Relaxed crystal structures

Ba8ZrW16O51(TeO3)7 (Cm), relaxed in r2SCAN:
{"group": "Cm", "cell": {"a": 19.722, "b": 11.164, "c": 17.157, "beta": 124.61}, "sites": [["Ba", "2a", 0, 0, 0], ["Ba", "2a", 0.0605, 0, 0.4987], ["Ba", "2a", 0.4991, 0, 0.9963], ["Ba", "2a", 0.5597, 0, 0.5011], ["Ba", "4b", 0.3941, 0.2514, 0.2814], ["Ba", "4b", 0.4474, 0.2473, 0.7803], ["Zr", "2a", 0.5537, 0, 0.2377], ["W", "2a", 0.0966, 0, 0.8687], ["W", "2a", 0.2819, 0, 0.5551], ["W", "2a", 0.3285, 0, 0.0586], ["W", "2a", 0.3325, 0, 0.3685], ["W", "2a", 0.5984, 0, 0.87], ["W", "2a", 0.7885, 0, 0.5642], ["W", "2a", 0.8341, 0, 0.0611], ["W", "2a", 0.8347, 0, 0.374], ["W", "4b", 0.1133, 0.2505, 0.7179], ["W", "4b", 0.1203, 0.2537, 0.4125], ["W", "4b", 0.1689, 0.2486, 0.2267], ["W", "4b", 0.3478, 0.2502, 0.9092], ["Te", "2a", 0.057, 0, 0.2592], ["Te", "2a", 0.2585, 0, 0.7574], ["Te", "2a", 0.7593, 0, 0.7594], ["Te", "4b", 0.1879, 0.252, 0.0217], ["Te", "4b", 0.3907, 0.2499, 0.5225], ["O", "2a", 0.2197, 0, 0.9547], ["O", "2a", 0.2355, 0, 0.6353], ["O", "2a", 0.2909, 0, 0.4524], ["O", "2a", 0.4024, 0, 0.3335], ["O", "2a", 0.4467, 0, 0.1205], ["O", "2a", 0.4928, 0, 0.8305], ["O", "2a", 0.7233, 0, 0.9608], ["O", "2a", 0.7368, 0, 0.6371], ["O", "2a", 0.7933, 0, 0.4597], ["O", "2a", 0.9001, 0, 0.3334], ["O", "2a", 0.959, 0, 0.1348], ["O", "2a", 0.9927, 0, 0.8343], ["O", "4b", 0.0292, 0.1257, 0.3091], ["O", "4b", 0.0482, 0.3653, 0.3092], ["O", "4b", 0.0528, 0.2539, 0.4502], ["O", "4b", 0.0929, 0.1264, 0.8014], ["O", "4b", 0.0966, 0.3739, 0.8037], ["O", "4b", 0.0982, 0.1376, 0.1555], ["O", "4b", 0.1027, 0.3793, 0.1815], ["O", "4b", 0.1084, 0.3767, 0.9713], ["O", "4b", 0.1111, 0.1248, 0.9741], ["O", "4b", 0.1167, 0.1296, 0.6556], ["O", "4b", 0.1186, 0.3711, 0.6563], ["O", "4b", 0.1686, 0.232, 0.3315], ["O", "4b", 0.1814, 0.1211, 0.4771], ["O", "4b", 0.1884, 0.3735, 0.4838], ["O", "4b", 0.2116, 0.2631, 0.1446], ["O", "4b", 0.2226, 0.2507, 0.8195], ["O", "4b", 0.2686, 0.1252, 0.2976], ["O", "4b", 0.2708, 0.3731, 0.3079], ["O", "4b", 0.3241, 0.1205, 0.1215], ["O", "4b", 0.3318, 0.3792, 0.1244], ["O", "4b", 0.3369, 0.1258, 0.8076], ["O", "4b", 0.337, 0.3734, 0.8078], ["O", "4b", 0.3447, 0.1258, 0.9727], ["O", "4b", 0.3488, 0.1205, 0.6178], ["O", "4b", 0.3509, 0.3774, 0.9759], ["O", "4b", 0.3554, 0.38, 0.6258], ["O", "4b", 0.4186, 0.1246, 0.4704], ["O", "4b", 0.4223, 0.3774, 0.4762], ["O", "4b", 0.4536, 0.2461, 0.9501], ["O", "4b", 0.4892, 0.2452, 0.645]]}

BaW2O6(TeO3) (Pnma), relaxed in HSEsol:
{"group": "Pnma", "cell": {"a": 13.929, "b": 5.524, "c": 9.761}, "sites": [["Ba", "4c", 0.1087, 0.25, 0.0565], ["W", "4c", 0.1708, 0.25, 0.4497], ["W", "4c", 0.4806, 0.25, 0.7684], ["Te", "4c", 0.3677, 0.25, 0.1977], ["O", "4c", 0.0676, 0.25, 0.5674], ["O", "4c", 0.2447, 0.25, 0.2744], ["O", "4c", 0.4427, 0.25, 0.5957], ["O", "8d", 0.0835, 0.003, 0.806], ["O", "8d", 0.087, 0.0033, 0.3296], ["O", "8d", 0.2328, 0.008, 0.5215]]}
